Relaxed structures from a DFT study of a Si dangling bond (backed by three O) near the interface of nitrided SiO2 on Si0.75Ge0.25(110) strained to Si

They can include metastable forms and reference structures, such as a clean host or a free molecule. Learned potentials proposed many of the starting structures, and made any amorphous part.

A periodic cell (Ge24H3N8O68Si131, charge +1), relaxed in r2SCAN:
234
Lattice="10.8886 0 0 0 11.5491 0 -0.7137 -0.4219 31.6983" pbc="T T T"
Si 1.326 7.778 0.513
Si 2.503 5.649 0.679
Si 7.751 1.786 0.861
Si 7.951 5.526 0.929
Si 6.679 7.502 0.9
Si 2.798 9.542 0.875
Si 6.535 11.354 0.922
Si 7.948 9.466 1.014
Si 1.234 11.355 0.985
Si 2.336 1.89 1.082
Si 6.501 3.712 1.135
Si 1.058 3.857 1.098
Ge 10.78 7.613 2.612
Si 9.306 1.787 2.713
Si 3.771 5.729 2.736
Si 9.306 5.702 2.83
Si 3.78 1.752 2.937
Si 10.585 3.762 2.947
Ge 5.299 7.542 2.86
Si 3.948 9.503 2.887
Si 9.335 9.52 2.888
Si 5.216 11.434 2.872
Si 10.708 11.422 2.883
Ge 5.093 3.749 2.993
Si 7.941 1.812 4.679
Si 2.49 5.68 4.719
Si 1.128 7.575 4.72
Si 1.137 3.762 4.8
Si 6.617 3.758 4.829
Si 7.977 5.687 4.787
Ge 2.513 9.501 4.798
Ge 7.963 9.507 4.841
Si 1.088 11.414 4.849
Si 6.581 11.462 4.785
Ge 2.461 1.79 4.888
Si 6.596 7.559 4.852
Ge 9.279 1.792 6.686
Si 3.882 5.662 6.659
Si 9.32 5.7 6.716
Si 10.68 7.603 6.691
Ge 3.907 1.818 6.833
Si 5.28 3.768 6.756
Ge 10.695 3.764 6.766
Si 5.23 7.586 6.758
Si 3.895 9.513 6.763
Si 9.312 9.499 6.807
Si 5.276 11.414 6.759
Si 10.655 11.401 6.766
Ge 2.523 5.667 8.641
Si 1.141 7.613 8.642
Ge 1.15 -0.116 8.713
Si 7.943 1.802 8.682
Si 1.157 3.716 8.728
Si 6.598 3.722 8.686
Ge 7.955 5.677 8.674
Si 6.567 7.613 8.706
Si 2.539 9.492 8.689
Si 7.961 9.506 8.733
Si 6.612 11.424 8.701
Si 2.521 1.828 8.772
Si 9.308 1.798 10.616
Si -0.186 3.69 10.646
Ge 5.235 3.74 10.642
Si 3.886 5.696 10.601
Si -0.168 7.636 10.619
Si 5.237 7.599 10.644
Si 3.849 9.478 10.648
Si -0.219 -0.116 10.673
Ge 5.229 -0.126 10.675
Si 3.841 1.81 10.704
Ge 9.37 5.67 10.657
Si 9.324 9.515 10.659
Si 7.95 1.796 12.544
Ge 2.493 5.676 12.533
Si 1.174 -0.124 12.578
Si 1.151 3.695 12.575
Si 6.602 3.696 12.59
Ge 7.942 5.668 12.638
Si 1.129 7.635 12.588
Si 6.557 7.603 12.59
Si 2.534 9.516 12.598
Ge 7.971 9.512 12.645
Si 6.59 -0.094 12.659
Si 2.53 1.786 12.656
Ge 9.295 1.804 14.511
Si -0.228 3.75 14.465
Si 5.239 3.67 14.488
Ge 3.936 5.658 14.497
Si -0.21 7.598 14.539
Si 5.266 7.645 14.54
Si 3.905 9.556 14.53
Ge -0.165 -0.15 14.551
Si 5.296 -0.117 14.647
Si 3.871 1.766 14.619
Si 9.346 5.673 14.571
Si 9.323 9.494 14.63
Si 1.117 3.733 16.351
Si 6.547 3.696 16.404
Si 2.515 5.601 16.387
Ge 1.282 7.617 16.415
Si 6.671 7.665 16.435
Si 2.43 1.817 16.513
Ge 7.94 1.79 16.54
Ge 7.919 5.645 16.508
Si 2.596 9.589 16.474
Si 1.117 -0.135 16.563
Si 8.082 9.517 16.642
Si 6.597 -0.197 16.672
Si 3.941 5.655 18.2
Si 5.249 7.575 18.249
Si 5.227 3.728 18.307
Si -0.147 3.777 18.293
Si 9.434 5.699 18.33
Si 3.765 1.795 18.436
Si -0.01 7.505 18.376
Si -0.238 -0.071 18.535
Si 9.354 1.873 18.455
Si 3.816 9.387 18.479
Si 5.093 -0.099 18.553
Si 9.488 9.385 18.607
O 0.991 3.978 19.501
O 6.348 4.011 19.532
H 8.506 1.942 19.68
O 3.209 5.863 19.67
O 6.012 7.47 19.719
O 2.756 8.915 19.682
O 0.747 0.21 19.829
O 9.055 5.939 19.958
N 0.649 7.1 20.003
O 8.648 9.028 20.01
O 5.652 0.415 20.081
N 3.182 1.44 20.106
Si 1.691 1.044 20.829
Si 1.858 8.075 20.759
Si 4.636 1.293 21.042
Si 10.3 6.328 20.959
Si 1.091 3.897 21.115
Si 6.016 4.041 21.122
Si 3.46 5.688 21.258
Si 5.93 7.139 21.289
O 4.984 2.842 21.365
O 0.913 2.331 21.486
Si 8.569 8.454 21.513
N 5.207 5.553 21.56
O 1.105 9.233 21.627
O 2.534 4.419 21.672
N -0.198 4.854 21.8
O 7.432 7.327 21.839
O 7.359 3.581 21.937
N 2.825 7.164 21.93
O 9.835 7.527 21.983
O 2.063 0.112 22.085
O 5.152 8.298 22.13
O 4.69 0.638 22.516
O 8.244 0.888 22.523
O 8.338 9.723 22.468
Si 1.726 10.24 22.721
Si 7.808 2.406 22.989
Si 3.799 8.133 23.003
Si 10.061 4.417 23.332
O 3.074 9.544 23.297
Si 8.055 11.029 23.359
O 9.201 3.056 23.57
O 8.95 5.559 23.82
Si 5.516 0.745 23.9
O 6.495 2.091 23.944
O 0.662 10.5 23.876
O 6.545 11.03 23.955
O 0.47 4.475 24.289
O 4.228 7.57 24.478
O 9.062 10.896 24.61
Si 8.261 6.627 24.698
O 6.718 6.795 24.718
O 4.418 0.667 25.096
Si -0.309 10.706 25.112
Si 5.283 6.986 25.541
O 0.794 6.845 25.565
Si 0.921 5.201 25.655
O 9.091 7.452 25.723
O 4.841 5.513 25.937
O 0.068 0.479 25.955
O -0.136 9.373 26.04
O 2.394 4.673 26.05
Si -0.286 7.804 26.332
Si 4.124 -0.077 26.507
O 4.942 10.095 26.502
O -0.263 4.813 26.692
Si 3.824 4.675 26.855
O 5.609 7.75 26.922
O 2.593 11.066 26.903
O 4.621 3.277 27.042
Si -0.433 0.842 27.454
O 8.979 0.175 27.58
O 4.719 0.802 27.714
O -0.471 2.424 27.686
Si 5.629 9.207 27.652
O 7.152 9.712 27.833
O -0.314 7.487 27.904
Si -0.192 3.962 28.062
Si 4.825 2.284 28.319
O 3.583 5.335 28.314
Si 1.884 10.746 28.346
O 0.617 0.181 28.5
O 1.454 9.201 28.575
Si 8.213 10.69 28.561
O 1.284 4.164 28.655
O 9.626 4.581 29.095
O 4.815 9.225 29.072
O 6.184 2.289 29.188
Si 0.661 7.894 29.155
O 9.349 9.746 29.213
O 3.613 2.7 29.282
Si 2.311 5.225 29.333
O 1.723 6.716 29.389
O 2.957 11.046 29.532
O 7.446 0.014 29.675
O 8.585 2.425 29.951
Si 7.257 1.546 30.188
Si 3.995 10.014 30.26
Si 9.133 3.855 30.46
H 2.695 0.985 30.733
N -0.124 8.033 30.683
Si 3.415 3.109 30.839
Si 9.665 9.362 30.753
N 2.626 4.658 30.912
O 8.089 4.821 31.219
O 3.112 9.064 31.239
O 4.969 10.902 31.185
N 2.607 1.742 31.404
O -0.507 3.487 31.388
H 5.068 7.114 31.406
O 8.267 8.963 31.427
O -0.566 10.675 31.446
O 4.866 3.364 31.479

A periodic cell (Ge24H3N8O68Si131, charge +1), relaxed in r2SCAN:
234
Lattice="10.8886 0 0 0 11.5491 0 -0.7137 -0.4219 31.6983" pbc="T T T"
Si 1.248 7.773 0.392
Si 2.428 5.657 0.619
Si 7.697 1.797 0.803
Si 2.754 9.504 0.822
Si 7.937 5.533 0.92
Si 6.66 7.505 0.89
Si 6.482 11.36 0.871
Si 7.911 9.483 0.986
Si 1.219 11.342 0.956
Si 2.319 1.885 1.075
Si 6.462 3.734 1.099
Si 1.022 3.838 1.092
Ge 10.752 7.616 2.567
Si 9.268 1.788 2.675
Si 3.73 5.729 2.693
Si 9.286 5.701 2.826
Ge 5.273 7.533 2.847
Si 3.906 9.484 2.849
Si 5.184 11.42 2.842
Si 3.766 1.748 2.926
Si 10.558 3.758 2.949
Si 9.307 9.524 2.862
Si 10.685 11.425 2.856
Ge 5.071 3.755 2.973
Si 7.919 1.806 4.657
Si 2.473 5.681 4.698
Si 1.107 7.576 4.69
Si 1.122 3.76 4.796
Si 6.598 3.758 4.815
Si 7.963 5.687 4.787
Si 6.577 7.555 4.846
Ge 2.498 9.499 4.783
Ge 7.95 9.503 4.828
Si 1.07 11.415 4.83
Si 6.558 11.452 4.762
Ge 2.45 1.789 4.88
Si 3.873 5.663 6.649
Ge 9.27 1.79 6.672
Si 9.316 5.7 6.715
Si 10.678 7.603 6.682
Ge 3.902 1.816 6.827
Si 5.275 3.768 6.753
Ge 10.691 3.762 6.77
Si 5.225 7.586 6.764
Si 3.887 9.512 6.755
Si 9.306 9.497 6.797
Si 5.272 11.412 6.752
Si 10.652 11.399 6.759
Ge 2.531 5.667 8.648
Si 1.147 7.614 8.639
Ge 1.154 -0.117 8.712
Si 7.952 1.802 8.683
Si 1.162 3.716 8.734
Si 6.603 3.722 8.686
Ge 7.962 5.678 8.682
Si 6.571 7.614 8.72
Si 2.548 9.492 8.695
Si 7.969 9.505 8.737
Si 6.618 11.424 8.698
Si 2.528 1.827 8.776
Si 9.325 1.8 10.624
Si 3.905 5.698 10.613
Si -0.15 7.638 10.628
Si -0.2 -0.116 10.685
Ge 5.251 -0.123 10.686
Si 3.857 1.812 10.71
Si -0.168 3.694 10.663
Ge 5.256 3.74 10.655
Ge 9.384 5.673 10.667
Si 5.258 7.601 10.677
Si 3.868 9.48 10.659
Si 9.339 9.516 10.667
Si 1.203 -0.124 12.593
Si 7.988 1.801 12.568
Si 1.18 3.7 12.595
Si 6.63 3.699 12.609
Ge 2.525 5.681 12.557
Si 1.157 7.639 12.599
Si 6.583 7.607 12.639
Si 2.567 9.517 12.621
Si 6.62 -0.087 12.675
Si 2.557 1.789 12.669
Ge 7.972 5.672 12.66
Ge 8 9.516 12.667
Ge 9.35 1.811 14.538
Si 5.274 3.676 14.514
Si -0.175 3.765 14.504
Ge 3.972 5.666 14.531
Ge -0.114 -0.155 14.584
Si 3.901 1.771 14.635
Si 9.387 5.68 14.592
Si -0.165 7.604 14.56
Si 5.31 7.647 14.615
Si 3.945 9.556 14.561
Si 5.331 -0.112 14.668
Si 9.363 9.496 14.653
Si 6.591 3.702 16.428
Si 1.173 3.765 16.4
Ge 1.329 7.628 16.444
Si 2.463 1.829 16.531
Si 2.595 5.634 16.456
Ge 7.973 5.644 16.539
Si 6.718 7.663 16.54
Si 2.678 9.576 16.533
Si 1.177 -0.147 16.602
Ge 7.988 1.798 16.561
Si 6.643 -0.19 16.692
Si 8.126 9.52 16.672
Si 5.274 3.746 18.333
Si -0.09 3.78 18.35
Si 4.038 5.7 18.285
Si 3.808 1.812 18.438
Si 9.469 5.697 18.379
Si 0.033 7.498 18.402
Si 9.397 1.877 18.481
Si 5.415 7.586 18.467
Si -0.202 -0.073 18.561
Si 5.144 -0.076 18.574
Si 3.917 9.378 18.557
Si 9.529 9.375 18.637
O 1.07 3.959 19.54
O 6.373 4.055 19.575
H 8.545 1.937 19.703
O 3.282 5.842 19.748
O 2.812 8.917 19.723
O 0.777 0.215 19.852
O 9.068 5.989 20.006
N 0.705 7.092 20.026
O 6.21 7.501 19.971
O 5.701 0.461 20.093
N 3.219 1.458 20.097
O 8.679 8.979 20.056
Si 1.74 1.047 20.835
Si 1.904 8.079 20.79
Si 4.662 1.319 21.047
Si 10.361 6.306 20.976
Si 1.141 3.888 21.162
Si 6.037 4.054 21.161
Si 3.5 5.698 21.341
O 4.982 2.874 21.377
O 0.975 2.32 21.525
Si 5.995 7.14 21.528
Si 8.71 8.51 21.581
O 1.126 9.233 21.637
O 2.569 4.433 21.748
N 5.261 5.564 21.678
N -0.173 4.829 21.794
O 7.369 3.591 21.963
N 2.867 7.184 21.974
O 9.916 7.518 22.017
O 2.155 0.089 22.052
O 7.544 7.387 22.281
O 5.197 8.298 22.318
O 8.183 0.907 22.442
O 4.699 0.659 22.512
O 8.457 9.787 22.483
Si 1.732 10.261 22.725
Si 7.802 2.405 23.001
Si 3.776 8.136 23.116
Si 9.998 4.412 23.318
Si 8.049 11.091 23.34
O 3.043 9.549 23.366
O 9.217 3 23.555
O 8.826 5.496 23.655
O 0.606 10.612 23.789
Si 5.511 0.732 23.906
O 6.533 11.006 23.906
O 6.501 2.07 23.968
Si 8.098 6.842 24.043
O 0.389 4.479 24.292
O 6.623 6.761 24.606
O 4.132 7.54 24.579
O 9.038 11.076 24.594
O 4.405 0.627 25.086
O 9.019 7.665 25.082
Si -0.335 10.8 25.058
O 0.645 6.88 25.449
Si 5.295 6.933 25.537
Si 0.839 5.258 25.627
O 0.083 0.54 25.926
O 4.849 5.465 25.95
O -0.207 9.436 25.922
O 2.34 4.783 25.994
Si -0.519 7.862 26.059
Si 4.074 -0.122 26.492
O 4.9 10.056 26.487
O -0.284 4.85 26.713
Si 3.753 4.684 26.82
O 5.637 7.715 26.908
O 2.538 11.008 26.854
O 4.467 3.235 26.993
Si -0.471 0.852 27.417
O 8.947 0.164 27.503
Si 5.61 9.169 27.625
O 4.635 0.772 27.705
O -0.583 2.426 27.661
O -0.603 7.568 27.666
O 7.119 9.716 27.797
Si -0.218 3.943 28.039
Si 4.735 2.27 28.276
O 3.518 5.336 28.287
Si 1.798 10.678 28.283
O 0.574 0.172 28.457
O 1.306 9.143 28.453
Si 8.171 10.71 28.505
O 1.29 4.009 28.584
Si 0.426 7.847 28.938
O 4.797 9.187 29.049
O 6.107 2.304 29.127
O 9.683 4.602 29.134
O 1.43 6.597 29.116
Si 2.198 5.19 29.237
O 9.306 9.788 29.18
O 3.561 2.69 29.275
O 2.866 10.946 29.484
O 7.402 0.051 29.605
O 8.498 2.484 29.883
Si 7.193 1.578 30.12
Si 3.948 9.969 30.218
Si 9.113 3.859 30.455
N -0.221 8.003 30.558
H 2.65 1.014 30.709
Si 9.621 9.368 30.705
Si 3.355 3.143 30.81
N 2.529 4.685 30.841
O 4.901 10.888 31.143
O 8.099 4.853 31.224
O 3.096 9.005 31.212
N 2.584 1.757 31.397
O -0.585 3.381 31.411
H 5.045 7.098 31.4
O 8.225 8.99 31.398
O -0.578 10.653 31.42
O 4.789 3.449 31.473

A periodic cell (Ge24H3N8O68Si131, net moment 1 μB), relaxed in r2SCAN:
234
Lattice="10.8886 0 0 0 11.5491 0 -0.7137 -0.4219 31.6983" pbc="T T T"
Si 1.346 7.778 0.508
Si 2.519 5.645 0.673
Si 7.762 1.778 0.861
Si 7.96 5.516 0.923
Si 6.687 7.494 0.897
Si 2.812 9.545 0.875
Si 6.546 11.348 0.919
Si 7.957 9.458 1.012
Si 1.239 11.352 0.982
Si 2.34 1.889 1.077
Si 6.513 3.701 1.14
Si 1.068 3.859 1.094
Ge 10.793 7.611 2.607
Si 9.313 1.784 2.712
Si 3.778 5.725 2.735
Si 9.315 5.7 2.825
Si 3.785 1.748 2.934
Si 10.593 3.76 2.945
Ge 5.306 7.539 2.857
Si 3.957 9.502 2.888
Si 9.342 9.515 2.889
Si 5.225 11.432 2.87
Si 10.715 11.419 2.882
Ge 5.1 3.746 2.994
Si 7.948 1.81 4.677
Si 2.496 5.679 4.717
Si 1.131 7.573 4.717
Si 1.142 3.76 4.798
Si 6.622 3.755 4.829
Si 7.983 5.685 4.782
Si 6.602 7.557 4.85
Ge 2.518 9.499 4.796
Ge 7.969 9.506 4.84
Si 1.093 11.412 4.848
Si 6.587 11.461 4.784
Ge 2.467 1.788 4.885
Ge 9.282 1.791 6.685
Si 3.885 5.661 6.657
Si 9.324 5.698 6.713
Si 10.684 7.602 6.689
Ge 3.91 1.817 6.832
Si 5.284 3.767 6.755
Ge 10.7 3.763 6.764
Si 5.234 7.585 6.754
Si 3.898 9.511 6.761
Si 9.315 9.498 6.806
Si 5.28 11.413 6.756
Si 10.66 11.399 6.764
Ge 2.525 5.667 8.639
Si 1.142 7.613 8.639
Ge 1.152 -0.116 8.712
Si 7.945 1.802 8.68
Si 1.158 3.717 8.727
Si 6.599 3.722 8.685
Ge 7.958 5.676 8.671
Si 6.569 7.613 8.702
Si 2.541 9.492 8.686
Si 7.964 9.506 8.731
Si 6.613 11.424 8.7
Si 2.523 1.828 8.771
Si 9.307 1.799 10.615
Si -0.185 3.691 10.645
Ge 5.234 3.741 10.64
Si 3.884 5.697 10.599
Si -0.167 7.637 10.617
Si 5.237 7.599 10.639
Si 3.847 9.478 10.645
Si -0.219 -0.115 10.671
Ge 5.228 -0.125 10.674
Si 3.839 1.812 10.704
Ge 9.369 5.671 10.656
Si 9.323 9.516 10.657
Si 7.947 1.799 12.541
Ge 2.491 5.677 12.532
Si 1.171 -0.122 12.578
Si 1.148 3.696 12.576
Si 6.599 3.699 12.589
Ge 7.94 5.67 12.636
Si 1.125 7.637 12.587
Si 6.554 7.605 12.585
Si 2.531 9.519 12.594
Ge 7.969 9.515 12.642
Si 6.587 -0.091 12.658
Si 2.528 1.788 12.657
Ge -0.171 -0.147 14.549
Ge 9.288 1.806 14.509
Si 5.236 3.673 14.487
Si -0.235 3.751 14.465
Ge 3.931 5.66 14.496
Si -0.215 7.601 14.536
Si 5.262 7.648 14.533
Si 3.901 9.561 14.524
Si 5.293 -0.113 14.646
Si 3.868 1.769 14.621
Si 9.341 5.675 14.57
Si 9.318 9.497 14.627
Si 1.108 3.732 16.352
Si 6.54 3.698 16.404
Si 2.5 5.602 16.378
Ge 1.275 7.624 16.411
Si 6.667 7.669 16.423
Si 2.426 1.821 16.515
Ge 7.934 1.793 16.538
Ge 7.914 5.648 16.506
Si 2.587 9.598 16.462
Si 1.109 -0.128 16.562
Si 8.078 9.521 16.638
Si 6.59 -0.194 16.673
Si 3.924 5.651 18.189
Si 5.225 7.573 18.221
Si 5.217 3.728 18.308
Si -0.154 3.784 18.299
Si 9.436 5.71 18.322
Si 3.75 1.795 18.448
Si -0.01 7.516 18.377
Si -0.244 -0.065 18.539
Si 9.349 1.879 18.452
Si 3.806 9.391 18.465
Si 5.081 -0.096 18.557
Si 9.48 9.392 18.609
O 0.971 3.986 19.508
O 6.34 4.018 19.52
H 8.49 1.943 19.669
O 3.199 5.86 19.654
O 5.972 7.462 19.683
O 2.746 8.917 19.656
O 0.737 0.224 19.829
O 9.057 5.944 19.937
N 0.653 7.103 19.985
O 8.625 9.05 19.986
O 5.638 0.418 20.08
N 3.168 1.43 20.112
Si 1.671 1.055 20.846
Si 1.856 8.082 20.752
Si 4.627 1.301 21.047
Si 10.287 6.35 20.96
Si 1.06 3.921 21.134
Si 6.01 4.052 21.117
Si 3.451 5.695 21.249
O 4.968 2.855 21.337
Si 5.925 7.148 21.265
O 0.896 2.348 21.483
N 5.196 5.56 21.538
Si 8.55 8.473 21.509
O 1.113 9.253 21.605
O 2.523 4.428 21.661
N -0.213 4.887 21.805
O 7.43 7.334 21.751
O 7.349 3.582 21.919
N 2.825 7.174 21.913
O 9.845 7.583 21.928
O 2.022 0.128 22.11
O 5.143 8.313 22.086
O 8.306 9.775 22.41
O 4.681 0.659 22.523
O 8.249 0.92 22.547
Si 1.72 10.236 22.73
Si 7.814 2.442 23.005
Si 3.812 8.139 22.994
O 3.088 9.556 23.27
Si 10.023 4.511 23.371
Si 8.052 11.042 23.356
O 9.189 3.11 23.576
O 9.002 5.677 23.843
Si 5.518 0.772 23.905
O 6.483 2.123 23.943
O 0.671 10.441 23.905
O 6.543 11.06 23.959
O 0.491 4.483 24.27
O 4.24 7.574 24.455
O 9.064 10.879 24.597
O 6.756 6.851 24.72
O 4.418 0.689 25.101
Si -0.324 10.646 25.13
Si 8.181 6.181 25.161
Si 5.339 6.985 25.496
Si 0.932 5.202 25.64
O 0.804 6.838 25.599
O 9.062 7.363 25.842
O 4.829 5.526 25.911
O 0.063 0.432 25.963
O 2.397 4.651 26.058
O -0.173 9.335 26.079
Si -0.349 7.748 26.351
Si 4.139 -0.065 26.508
O 4.961 10.115 26.499
O -0.239 4.779 26.682
Si 3.835 4.691 26.838
O 5.559 7.743 26.924
O 2.61 11.078 26.916
O 4.641 3.294 27.047
Si -0.429 0.82 27.454
O 8.973 0.173 27.597
Si 5.624 9.19 27.635
O 4.737 0.814 27.717
O -0.444 2.4 27.702
O 7.146 9.695 27.848
O -0.263 7.458 27.943
Si -0.181 3.949 28.052
Si 4.844 2.298 28.312
O 3.59 5.331 28.312
Si 1.897 10.747 28.352
O 0.616 0.16 28.511
O 1.495 9.201 28.606
Si 8.209 10.673 28.56
O 1.278 4.175 28.687
O 9.621 4.559 29.083
O 4.813 9.235 29.068
O 6.199 2.292 29.196
Si 0.702 7.887 29.163
O 9.35 9.737 29.219
O 3.631 2.699 29.285
Si 2.328 5.226 29.335
O 1.773 6.726 29.454
O 2.964 11.065 29.545
O 7.447 -0.003 29.686
O 8.604 2.399 29.973
Si 7.265 1.533 30.183
Si 4.004 10.023 30.253
Si 9.14 3.844 30.449
H 2.698 0.982 30.729
N -0.1 8.036 30.695
Si 3.428 3.102 30.838
Si 9.678 9.352 30.75
N 2.647 4.651 30.92
O 8.091 4.806 31.215
O 3.13 9.076 31.249
O 4.98 10.905 31.188
N 2.617 1.736 31.405
O -0.501 3.5 31.392
H 5.074 7.109 31.406
O 8.286 8.944 31.44
O 4.877 3.348 31.489
O -0.566 10.671 31.454

A periodic cell (Ge24H3N8O68Si131, charge -1), relaxed in r2SCAN:
234
Lattice="10.8886 0 0 0 11.5491 0 -0.7137 -0.4219 31.6983" pbc="T T T"
Si 1.339 7.777 0.516
Si 2.517 5.644 0.682
Si 7.759 1.775 0.865
Si 7.96 5.515 0.927
Si 6.688 7.494 0.899
Si 2.81 9.543 0.876
Si 6.541 11.344 0.925
Si 7.96 9.458 1.012
Si 1.237 11.35 0.987
Si 2.34 1.887 1.083
Si 6.511 3.701 1.141
Si 1.066 3.857 1.099
Ge 10.792 7.611 2.612
Si 9.311 1.783 2.717
Si 3.777 5.725 2.739
Si 9.314 5.7 2.829
Si 3.784 1.746 2.935
Si 10.59 3.758 2.947
Ge 5.305 7.54 2.857
Si 3.953 9.502 2.885
Si 9.342 9.517 2.885
Si 5.222 11.429 2.871
Si 10.713 11.418 2.882
Ge 5.098 3.745 2.995
Si 7.947 1.811 4.681
Si 2.496 5.678 4.724
Si 1.125 7.564 4.726
Si 1.141 3.76 4.802
Si 6.621 3.758 4.834
Si 7.983 5.687 4.787
Ge 2.517 9.491 4.798
Ge 7.97 9.504 4.838
Si 1.093 11.409 4.847
Si 6.587 11.462 4.782
Ge 2.467 1.786 4.888
Si 6.598 7.555 4.851
Ge 9.285 1.79 6.686
Si 3.888 5.662 6.657
Si 9.323 5.7 6.714
Si 10.684 7.601 6.691
Ge 3.916 1.818 6.833
Si 5.283 3.77 6.759
Ge 10.699 3.765 6.769
Si 5.234 7.583 6.754
Si 3.9 9.51 6.766
Si 9.317 9.496 6.809
Si 5.281 11.41 6.758
Si 10.66 11.396 6.765
Ge 2.525 5.672 8.643
Si 1.14 7.623 8.644
Ge 1.153 -0.115 8.712
Si 7.947 1.798 8.683
Si 1.159 3.72 8.73
Si 6.6 3.72 8.688
Ge 7.956 5.679 8.676
Si 6.566 7.622 8.703
Si 2.546 9.496 8.687
Si 7.97 9.506 8.73
Si 6.612 11.419 8.7
Si 2.527 1.83 8.771
Si 9.311 1.797 10.617
Si -0.185 3.689 10.646
Ge 5.232 3.74 10.641
Si 3.89 5.702 10.605
Si -0.164 7.637 10.622
Si 5.239 7.601 10.642
Si 3.85 9.479 10.64
Si 9.328 9.516 10.65
Si -0.217 -0.117 10.669
Ge 5.232 -0.127 10.672
Si 3.843 1.809 10.703
Ge 9.376 5.674 10.662
Si 7.949 1.798 12.541
Ge 2.495 5.679 12.533
Si 1.173 -0.124 12.578
Si 1.152 3.694 12.576
Si 6.599 3.698 12.589
Ge 7.941 5.67 12.635
Si 1.124 7.635 12.591
Si 6.552 7.605 12.586
Si 2.536 9.514 12.596
Ge 7.969 9.515 12.64
Si 6.586 -0.087 12.662
Si 2.531 1.785 12.657
Ge 9.293 1.807 14.507
Si -0.231 3.75 14.463
Si 5.238 3.67 14.486
Ge 3.935 5.659 14.497
Si -0.217 7.605 14.534
Si 5.263 7.65 14.533
Si 3.9 9.561 14.531
Ge -0.169 -0.151 14.551
Si 3.873 1.765 14.621
Si 9.345 5.675 14.564
Si 9.312 9.499 14.63
Si 5.298 -0.119 14.652
Si 1.112 3.729 16.35
Si 6.543 3.694 16.404
Si 2.5 5.601 16.38
Ge 1.275 7.624 16.411
Si 6.667 7.667 16.428
Si 2.428 1.817 16.514
Ge 7.935 1.786 16.538
Ge 7.915 5.647 16.503
Si 2.587 9.599 16.468
Si 1.107 -0.13 16.564
Si 8.077 9.52 16.642
Si 6.586 -0.201 16.68
Si 3.922 5.65 18.189
Si 5.225 7.571 18.221
Si 5.215 3.726 18.305
Si -0.153 3.78 18.294
Si 9.437 5.707 18.319
Si 3.751 1.791 18.444
Si -0.008 7.513 18.375
Si -0.245 -0.068 18.535
Si 9.349 1.877 18.451
Si 3.805 9.391 18.466
Si 5.085 -0.099 18.556
Si 9.479 9.389 18.606
O 0.97 3.982 19.511
O 6.334 4.016 19.526
H 8.497 1.943 19.673
O 3.201 5.857 19.661
O 5.963 7.46 19.692
O 2.756 8.914 19.673
O 0.731 0.217 19.836
O 9.058 5.938 19.939
N 0.654 7.099 19.99
O 8.629 9.046 19.991
O 5.635 0.413 20.088
N 3.165 1.431 20.114
Si 1.67 1.051 20.844
Si 1.856 8.076 20.753
Si 4.623 1.298 21.047
Si 10.288 6.345 20.959
Si 1.06 3.915 21.133
Si 6.006 4.049 21.119
O 4.968 2.85 21.35
Si 3.449 5.69 21.253
Si 5.921 7.144 21.27
O 0.896 2.342 21.488
N 5.194 5.556 21.548
Si 8.55 8.466 21.508
O 1.111 9.245 21.611
O 2.521 4.423 21.666
N -0.213 4.882 21.809
O 7.427 7.33 21.757
O 7.347 3.58 21.923
N 2.822 7.168 21.922
O 9.842 7.573 21.934
O 2.023 0.123 22.109
O 5.143 8.307 22.1
O 8.307 9.765 22.418
O 4.676 0.657 22.526
O 8.246 0.915 22.546
Si 1.719 10.232 22.728
Si 7.813 2.438 23.004
Si 3.807 8.133 22.999
O 3.084 9.55 23.278
Si 10.023 4.505 23.37
Si 8.05 11.037 23.354
O 9.189 3.103 23.577
O 8.999 5.668 23.847
Si 5.516 0.768 23.904
O 6.484 2.117 23.946
O 0.668 10.444 23.904
O 6.542 11.056 23.959
O 0.487 4.476 24.275
O 4.235 7.57 24.464
O 9.061 10.882 24.598
O 6.754 6.846 24.722
O 4.419 0.687 25.103
Si -0.326 10.646 25.128
Si 8.18 6.178 25.161
Si 5.338 6.982 25.5
Si 0.93 5.2 25.642
O 0.801 6.837 25.598
O 9.06 7.362 25.84
O 4.83 5.523 25.918
O 0.062 0.432 25.963
O 2.396 4.652 26.059
O -0.176 9.334 26.074
Si -0.351 7.747 26.35
Si 4.139 -0.067 26.51
O 4.96 10.112 26.501
O -0.24 4.78 26.686
Si 3.834 4.689 26.842
O 5.561 7.742 26.925
O 2.609 11.077 26.915
O 4.637 3.289 27.048
Si -0.43 0.819 27.454
O 8.973 0.173 27.594
Si 5.624 9.189 27.638
O 4.736 0.812 27.719
O -0.444 2.4 27.699
O 7.147 9.696 27.846
O -0.267 7.459 27.941
Si -0.182 3.948 28.056
Si 4.841 2.296 28.317
O 3.589 5.329 28.315
Si 1.897 10.745 28.352
O 0.617 0.161 28.509
O 1.491 9.2 28.598
Si 8.209 10.674 28.562
O 1.28 4.173 28.684
O 9.621 4.556 29.086
O 4.812 9.232 29.067
O 6.198 2.292 29.195
Si 0.699 7.888 29.164
O 9.352 9.74 29.216
O 3.628 2.697 29.287
Si 2.326 5.225 29.339
O 1.771 6.725 29.443
O 2.966 11.062 29.541
O 7.444 0 29.681
O 8.601 2.399 29.971
Si 7.262 1.533 30.191
Si 4.002 10.018 30.256
Si 9.14 3.841 30.455
H 2.695 0.98 30.731
N -0.103 8.035 30.691
Si 3.425 3.101 30.842
Si 9.676 9.352 30.75
N 2.645 4.651 30.921
O 8.091 4.804 31.215
O 3.121 9.07 31.239
O 4.979 10.9 31.187
N 2.61 1.737 31.403
O -0.497 3.493 31.389
H 5.084 7.107 31.4
O 8.277 8.949 31.426
O -0.563 10.67 31.449
O 4.877 3.346 31.485
